Relaxed structures from a DFT study of interstitial Cu at the As core of the Lomer edge dislocation in GaAs (F-43m)

They can include metastable forms and reference structures, such as a clean host or a free molecule. Learned potentials proposed many of the starting structures, and made any amorphous part.

The defect in the dipole's cell (As280CuGa280, charge +1), relaxed in r2SCAN:
561
Lattice="19.9079 -20.1493 -2.0116 19.9108 20.1493 1.9971 0 0 16.0337" pbc="T T T"
Ga 19.95 -18.004 -0.007
As 22.043 -16.567 -0.009
As 18.075 -16.51 -0.007
Ga 20.434 -12.252 -0.009
Ga 24.423 -12.292 -0.011
Ga 16.541 -12.141 -0.006
Ga 12.629 -11.977 -0.004
As 26.509 -10.894 -0.012
As 18.529 -10.755 -0.007
As 22.449 -10.815 -0.011
As 10.615 -10.672 -0.003
As 14.636 -10.678 -0.005
Ga 8.634 -6.675 -0.002
Ga 12.596 -6.674 -0.004
Ga 16.493 -6.566 -0.005
Ga 20.356 -6.48 -0.008
Ga 24.312 -6.53 -0.034
Ga 28.452 -6.502 -0.004
Ga 32.668 -6.462 -0.029
As 10.614 -5.36 -0.004
As 6.729 -5.223 -0.003
As 14.501 -5.224 -0.005
As 18.349 -5.036 -0.008
As 22.308 -5.024 -0.01
As 34.71 -4.977 -0.012
As 26.275 -4.946 0.002
As 30.618 -4.826 0.017
Ga 9.398 -1.238 -0.004
Ga 11.831 -1.238 -0.004
Ga 5.554 -0.824 -0.002
Ga 15.673 -0.822 -0.007
Ga 1.543 -0.744 0
Ga 19.681 -0.741 -0.006
Ga 23.706 -0.673 0.009
Ga 37.331 -0.697 -0.012
Ga 27.794 -0.587 0.013
Ga 33.251 -0.596 0.009
As 19.556 -19.405 1.997
Ga 18.29 -15.094 1.998
Ga 22.254 -15.144 1.996
As 20.327 -13.673 1.996
As 24.344 -13.74 1.995
As 16.476 -13.518 1.999
Ga 18.524 -9.362 1.998
Ga 22.443 -9.373 1.995
Ga 26.487 -9.409 1.992
Ga 10.615 -9.331 2.001
Ga 14.623 -9.333 1.999
As 8.607 -8.016 2.002
As 12.623 -8.015 2
As 16.575 -7.933 1.999
As 20.465 -7.9 1.997
As 24.46 -7.933 1.998
As 28.511 -7.887 2.03
Ga 10.615 -4.029 2
Ga 6.846 -3.864 2.001
Ga 14.384 -3.864 2
Ga 18.154 -3.625 1.997
Ga 22.12 -3.594 2.002
Ga 26.198 -3.486 2.022
Ga 34.842 -3.521 1.999
Ga 30.552 -3.313 2.022
As 8.791 -2.511 2
As 12.439 -2.512 2
As 5.121 -2.214 2.002
As 16.107 -2.213 1.997
As 20.042 -2.147 1.996
As 24.038 -2.102 2.005
As 36.997 -2.118 1.991
As 28.218 -2.011 1.999
As 32.849 -2.008 2.004
Ga 8.181 1.907 2.001
Ga 13.049 1.908 1.998
Ga 4.052 2.096 2.003
Ga 17.177 2.098 1.997
Ga 21.185 2.154 2.001
Ga 25.122 2.219 2.006
Ga 35.927 2.214 1.995
Ga 28.793 2.691 2.003
Ga 32.259 2.687 1.998
As 10.615 3.104 1.999
As 6.238 3.465 2.001
As 14.992 3.466 1.998
As 19.093 3.586 1.998
As 23.063 3.642 2
As 26.769 3.938 1.999
As 34.282 3.935 1.994
As 30.528 4.284 1.998
Ga 8.6 7.705 1.999
Ga 12.642 7.707 1.998
Ga 16.718 7.86 1.998
Ga 20.707 7.898 1.997
Ga 24.599 8.009 1.997
Ga 28.511 8.172 1.996
As 10.619 9.231 1.999
As 14.636 9.258 1.998
As 18.692 9.334 1.998
As 22.612 9.395 1.996
As 26.504 9.471 1.996
Ga 24.647 13.585 1.995
Ga 16.783 13.671 1.999
Ga 20.781 13.67 1.997
As 18.831 15.121 1.997
As 22.79 15.111 1.996
Ga 19.95 -18.003 4.001
As 22.043 -16.566 4
As 18.075 -16.51 4.001
Ga 20.436 -12.25 4
Ga 24.427 -12.287 3.998
Ga 16.542 -12.141 4.003
Ga 12.629 -11.977 4.007
As 26.51 -10.886 4
As 18.529 -10.754 4.002
As 22.45 -10.814 3.999
As 10.615 -10.672 4.006
As 14.636 -10.677 4.004
Ga 8.633 -6.675 4.006
Ga 12.596 -6.674 4.004
Ga 16.493 -6.565 4.003
Ga 20.36 -6.477 4.001
Ga 24.369 -6.463 4
Ga 28.468 -6.351 4.014
Ga 32.591 -6.371 3.999
As 10.614 -5.36 4.005
As 6.728 -5.224 4.005
As 14.502 -5.224 4.004
As 18.351 -5.037 4.001
As 22.311 -5.027 4.001
As 26.348 -4.966 4.003
As 34.702 -4.976 3.999
As 30.532 -4.842 4
Ga 9.398 -1.238 4.004
Ga 11.832 -1.238 4.005
Ga 5.553 -0.824 4.007
Ga 15.674 -0.822 4.002
Ga 1.543 -0.743 4.008
Ga 19.686 -0.741 4.002
Ga 23.714 -0.684 4.01
Ga 37.328 -0.697 3.996
Ga 27.811 -0.607 4.011
Ga 33.247 -0.605 4.009
As 7.749 0.529 4.006
As 13.48 0.529 4.002
As 3.677 0.693 4.008
As 17.551 0.695 4.001
As 21.577 0.75 4.003
As 25.616 0.822 4.004
As 35.438 0.823 3.998
As 29.283 1.347 4.003
As 31.771 1.348 4.001
Ga 10.617 4.627 4.003
Ga 6.4 4.906 4.005
Ga 14.834 4.907 4.003
Ga 18.885 5.008 4.003
Ga 22.85 5.058 4.004
Ga 26.68 5.311 4.003
Ga 34.372 5.309 3.998
Ga 30.527 5.583 4.002
As 8.581 6.209 4.005
As 12.653 6.209 4.004
As 16.796 6.41 4.003
As 20.813 6.477 4.002
As 24.665 6.632 4.002
As 28.517 6.84 4.001
As 32.536 6.84 3.999
Ga 10.63 10.729 4.001
Ga 14.659 10.742 4.005
Ga 18.696 10.778 4.003
Ga 22.616 10.788 4.001
Ga 26.517 10.816 4
As 16.685 12.216 4.004
As 20.675 12.248 4.002
As 24.566 12.217 4
As 12.64 12.26 4.016
Ga 22.985 16.523 4.001
Ga 19.019 16.552 4.003
As 21.096 18.001 4.001
As 19.556 -19.405 6.005
Ga 18.291 -15.093 6.005
Ga 22.256 -15.142 6.003
As 20.328 -13.672 6.004
As 24.345 -13.737 6.003
As 16.475 -13.518 6.008
Ga 18.526 -9.361 6.006
Ga 22.448 -9.367 6.002
Ga 26.497 -9.39 6.001
Ga 30.527 -9.399 6
Ga 10.615 -9.33 6.01
Ga 14.624 -9.332 6.008
As 8.606 -8.015 6.01
As 12.623 -8.015 6.008
As 16.576 -7.932 6.007
As 20.467 -7.9 6.004
As 24.46 -7.928 5.998
As 28.512 -7.869 6.003
Ga 10.615 -4.029 6.009
Ga 6.846 -3.864 6.009
Ga 14.384 -3.864 6.008
Ga 18.155 -3.625 6.005
Ga 22.123 -3.592 6.005
Ga 26.213 -3.508 6.008
Ga 34.838 -3.517 6.002
Ga 30.533 -3.348 6.007
As 8.791 -2.511 6.008
As 12.439 -2.512 6.009
As 5.121 -2.215 6.011
As 16.107 -2.213 6.006
As 20.044 -2.147 6.005
As 24.051 -2.113 6.006
As 36.996 -2.118 5.999
As 28.221 -2.02 6.005
As 32.835 -2.019 6.003
Ga 8.181 1.908 6.01
Ga 13.049 1.908 6.006
Ga 4.053 2.096 6.011
Ga 17.178 2.098 6.005
Ga 21.187 2.151 6.007
Ga 25.126 2.213 6.008
Ga 35.927 2.212 6.001
Ga 28.793 2.686 6.008
Ga 32.26 2.686 6.005
As 10.615 3.105 6.008
As 6.239 3.466 6.01
As 14.992 3.466 6.007
As 19.095 3.585 6.006
As 23.066 3.639 6.006
As 26.77 3.935 6.006
As 34.282 3.935 6.002
As 30.526 4.281 6.006
Ga 8.6 7.713 6.008
Ga 12.637 7.713 6.007
Ga 16.716 7.862 6.007
Ga 20.706 7.899 6.006
Ga 24.599 8.009 6.006
Ga 28.511 8.173 6.005
As 10.617 9.24 6.011
As 14.634 9.26 6.01
As 18.691 9.335 6.007
As 22.612 9.396 6.005
As 26.504 9.472 6.005
Ga 24.647 13.585 6.004
Ga 16.774 13.677 6.008
Ga 20.779 13.672 6.006
As 18.828 15.121 6.006
As 22.789 15.111 6.005
Ga 19.95 -18.004 8.008
As 22.043 -16.567 8.007
As 18.075 -16.51 8.008
Ga 24.429 -12.283 8.006
Ga 20.437 -12.249 8.008
Ga 16.542 -12.141 8.011
Ga 12.63 -11.976 8.013
As 26.511 -10.881 8.004
As 18.53 -10.754 8.01
As 22.451 -10.812 8.005
As 10.615 -10.672 8.014
As 14.637 -10.677 8.012
Ga 8.633 -6.674 8.014
Ga 12.596 -6.673 8.012
Ga 16.494 -6.564 8.011
Ga 20.361 -6.475 8.008
Ga 24.37 -6.467 8.001
Ga 28.468 -6.37 8.007
Ga 32.59 -6.376 8
As 10.614 -5.36 8.013
As 6.728 -5.223 8.014
As 14.502 -5.224 8.012
As 18.351 -5.037 8.009
As 22.313 -5.027 8.007
As 26.351 -4.975 8.004
As 34.7 -4.976 8.003
As 30.53 -4.852 8.004
Ga 9.398 -1.238 8.012
Ga 11.832 -1.239 8.013
Ga 5.553 -0.824 8.015
Ga 15.674 -0.822 8.009
Ga 1.543 -0.744 8.015
Ga 19.686 -0.74 8.008
Ga 23.719 -0.691 8.007
Ga 37.328 -0.696 8.002
Ga 27.813 -0.611 8.003
Ga 33.24 -0.613 8.003
As 7.749 0.528 8.014
As 13.48 0.529 8.01
As 3.677 0.693 8.015
As 17.551 0.694 8.008
As 21.58 0.747 8.009
As 25.618 0.819 8.009
As 35.434 0.82 8.003
As 29.283 1.345 8.011
As 31.77 1.345 8.007
Ga 10.617 4.63 8.011
Ga 6.401 4.908 8.013
Ga 14.832 4.908 8.01
Ga 18.884 5.009 8.009
Ga 22.851 5.056 8.01
Ga 26.681 5.308 8.01
Ga 34.371 5.308 8.006
Ga 30.524 5.579 8.011
As 8.581 6.213 8.012
As 12.651 6.212 8.012
As 16.795 6.41 8.01
As 20.814 6.476 8.01
As 24.666 6.631 8.01
As 28.516 6.839 8.009
As 32.534 6.837 8.008
Ga 14.648 10.754 8.01
Ga 18.693 10.78 8.011
Ga 22.615 10.789 8.009
Ga 26.516 10.817 8.009
As 16.682 12.218 8.011
As 20.673 12.249 8.01
As 24.565 12.217 8.008
As 12.634 12.274 8.009
Ga 22.984 16.523 8.009
Ga 19.017 16.553 8.011
As 21.096 18 8.009
As 19.558 -19.405 10.013
Ga 18.289 -15.095 10.012
Ga 22.254 -15.144 10.01
As 20.327 -13.674 10.01
As 24.344 -13.74 10.007
As 16.475 -13.518 10.015
Ga 18.525 -9.361 10.014
Ga 22.448 -9.367 10.009
Ga 26.497 -9.392 10.009
Ga 10.615 -9.33 10.018
Ga 14.624 -9.332 10.016
As 8.607 -8.015 10.019
As 12.623 -8.015 10.016
As 16.576 -7.933 10.015
As 20.466 -7.9 10.011
As 24.46 -7.929 10.005
As 28.512 -7.868 10.013
Ga 10.615 -4.029 10.017
Ga 6.846 -3.864 10.018
Ga 14.384 -3.864 10.016
Ga 18.154 -3.625 10.012
Ga 22.12 -3.593 10.008
Ga 26.206 -3.515 10.001
Ga 34.843 -3.519 10.005
Ga 30.548 -3.353 10.002
As 8.791 -2.511 10.017
As 12.439 -2.512 10.017
As 5.122 -2.214 10.019
As 16.107 -2.213 10.014
As 20.042 -2.147 10.012
As 24.048 -2.114 10.01
As 36.999 -2.117 10.006
As 28.223 -2.038 9.995
As 32.841 -2.02 10.007
Ga 8.181 1.908 10.017
Ga 13.048 1.909 10.014
Ga 4.053 2.096 10.019
Ga 17.177 2.098 10.012
Ga 21.185 2.152 10.009
Ga 25.125 2.213 10.009
Ga 35.927 2.213 10.003
Ga 28.791 2.678 10.017
Ga 32.258 2.683 10.011
As 10.615 3.104 10.015
As 6.239 3.466 10.016
As 14.991 3.466 10.014
As 19.093 3.585 10.012
As 23.065 3.639 10.013
As 26.771 3.932 10.014
As 34.281 3.933 10.01
As 30.523 4.276 10.015
Ga 8.6 7.718 10.015
Ga 12.636 7.717 10.015
Ga 16.715 7.863 10.013
Ga 20.706 7.899 10.013
Ga 24.598 8.009 10.013
Ga 28.511 8.173 10.013
As 10.616 9.245 10.014
As 14.633 9.263 10.012
As 18.691 9.335 10.014
As 22.612 9.395 10.013
As 26.504 9.472 10.013
Ga 24.646 13.585 10.012
Ga 16.772 13.679 10.015
Ga 20.779 13.672 10.014
As 18.828 15.121 10.014
As 22.788 15.111 10.013
Ga 19.95 -18.004 12.017
As 22.043 -16.567 12.015
As 18.075 -16.51 12.017
Ga 20.433 -12.253 12.015
Ga 24.424 -12.292 12.011
Ga 16.542 -12.141 12.019
Ga 12.629 -11.977 12.021
As 26.508 -10.895 12.003
As 18.529 -10.755 12.018
As 22.448 -10.818 12.009
As 10.615 -10.672 12.022
As 14.636 -10.677 12.02
Ga 8.634 -6.674 12.023
Ga 12.596 -6.674 12.02
Ga 16.493 -6.565 12.019
Ga 20.359 -6.478 12.015
Ga 24.365 -6.465 12.003
Ga 28.468 -6.366 12.018
Ga 32.606 -6.385 11.996
As 10.614 -5.36 12.021
As 6.729 -5.223 12.022
As 14.501 -5.224 12.02
As 18.35 -5.037 12.017
As 22.309 -5.026 12.012
As 26.346 -4.964 12.014
As 34.708 -4.978 12.008
As 30.548 -4.857 12.005
Ga 9.398 -1.238 12.021
Ga 11.831 -1.238 12.021
Ga 5.554 -0.824 12.023
Ga 15.672 -0.822 12.017
Ga 1.544 -0.743 12.023
Ga 19.681 -0.741 12.014
Ga 23.703 -0.679 12
Ga 37.332 -0.697 12.008
Ga 27.795 -0.614 11.961
Ga 33.255 -0.598 11.993
As 7.749 0.529 12.022
As 13.479 0.53 12.018
As 3.678 0.694 12.024
As 17.549 0.695 12.016
As 21.57 0.753 12.014
As 25.61 0.82 12.017
As 35.442 0.825 12.008
As 29.28 1.334 12.026
As 31.769 1.344 12.016
Ga 10.617 4.628 12.018
Ga 6.4 4.907 12.02
Ga 14.833 4.907 12.017
Ga 18.885 5.008 12.017
Ga 22.851 5.056 12.017
Ga 26.68 5.309 12.016
Ga 34.371 5.308 12.013
Ga 30.526 5.581 12.016
As 8.581 6.209 12.016
As 12.652 6.209 12.016
As 16.796 6.409 12.016
As 20.814 6.476 12.018
As 24.665 6.631 12.017
As 28.516 6.838 12.017
As 32.535 6.838 12.014
Ga 10.62 10.748 12.019
Ga 14.652 10.75 12.015
Ga 18.695 10.779 12.018
Ga 22.615 10.789 12.017
Ga 26.516 10.817 12.017
As 16.684 12.217 12.017
As 20.674 12.249 12.018
As 24.565 12.217 12.016
As 12.638 12.268 12.01
Ga 22.985 16.523 12.017
Ga 19.019 16.552 12.018
As 21.097 18.001 12.017
As 19.557 -19.405 14.022
Ga 18.289 -15.095 14.022
Ga 22.254 -15.145 14.02
As 20.327 -13.674 14.02
As 24.344 -13.741 14.017
As 16.475 -13.518 14.024
Ga 18.524 -9.362 14.022
Ga 22.438 -9.379 14.013
Ga 26.489 -9.424 14.011
Ga 10.615 -9.33 14.026
Ga 14.624 -9.332 14.024
As 8.607 -8.016 14.027
As 12.623 -8.015 14.025
As 16.575 -7.933 14.023
As 20.465 -7.9 14.02
As 24.459 -7.949 13.992
As 28.511 -7.91 13.993
Ga 10.614 -4.029 14.025
Ga 6.847 -3.864 14.026
Ga 14.382 -3.864 14.025
Ga 18.15 -3.625 14.021
Ga 22.105 -3.599 14.015
Ga 26.121 -3.47 13.983
Ga 34.865 -3.528 14.012
Ga 30.707 -3.365 13.992
As 8.791 -2.511 14.025
As 12.438 -2.512 14.026
As 5.123 -2.214 14.027
As 16.104 -2.212 14.022
As 20.035 -2.144 14.021
As 24.002 -2.081 14.022
As 37.007 -2.116 14.015
As 28.231 -1.981 14.036
As 32.894 -1.989 14.017
Ga 8.181 1.907 14.026
Ga 13.049 1.908 14.023
Ga 4.052 2.096 14.028
Ga 17.177 2.098 14.021
Ga 21.185 2.153 14.021
Ga 25.124 2.215 14.024
Ga 35.926 2.213 14.015
Ga 28.791 2.685 14.026
Ga 32.259 2.684 14.019
As 10.615 3.104 14.023
As 6.238 3.466 14.025
As 14.991 3.466 14.022
As 19.093 3.585 14.022
As 23.064 3.64 14.022
As 26.769 3.935 14.021
As 34.281 3.934 14.018
As 30.525 4.279 14.019
Ga 8.6 7.707 14.021
Ga 12.64 7.708 14.02
Ga 16.718 7.859 14.02
Ga 20.706 7.899 14.022
Ga 24.599 8.009 14.021
Ga 28.511 8.173 14.021
As 10.619 9.232 14.015
As 14.636 9.256 14.016
As 18.692 9.334 14.022
As 22.612 9.395 14.021
As 26.504 9.472 14.021
Ga 24.647 13.585 14.02
Ga 16.779 13.674 14.021
Ga 20.781 13.671 14.022
As 18.831 15.121 14.022
As 22.79 15.111 14.021
Cu 28.441 -4.157 15.196
As 7.749 0.529 16.031
As 13.479 0.53 16.027
As 3.677 0.693 16.032
As 17.549 0.695 16.026
As 21.57 0.754 16.029
As 25.606 0.831 16.033
As 35.441 0.825 16.023
As 31.768 1.35 16.026
As 29.281 1.354 16.033
Ga 10.617 4.627 16.028
Ga 6.399 4.905 16.03
Ga 14.834 4.906 16.027
Ga 18.885 5.008 16.026
Ga 22.851 5.056 16.027
Ga 26.68 5.309 16.027
Ga 34.371 5.308 16.023
Ga 30.526 5.58 16.024
As 8.581 6.208 16.027
As 12.653 6.208 16.026
As 16.796 6.409 16.026
As 20.814 6.476 16.026
As 24.665 6.632 16.025
As 28.516 6.838 16.025
As 32.535 6.838 16.023
Ga 10.628 10.716 16.023
Ga 14.663 10.736 16.022
Ga 18.697 10.777 16.027
Ga 22.616 10.788 16.025
Ga 26.517 10.817 16.025
As 12.64 12.248 16
As 16.686 12.215 16.026
As 20.675 12.248 16.026
As 24.566 12.217 16.025
Ga 22.987 16.523 16.026
Ga 19.025 16.551 16.026
As 21.099 18.001 16.025
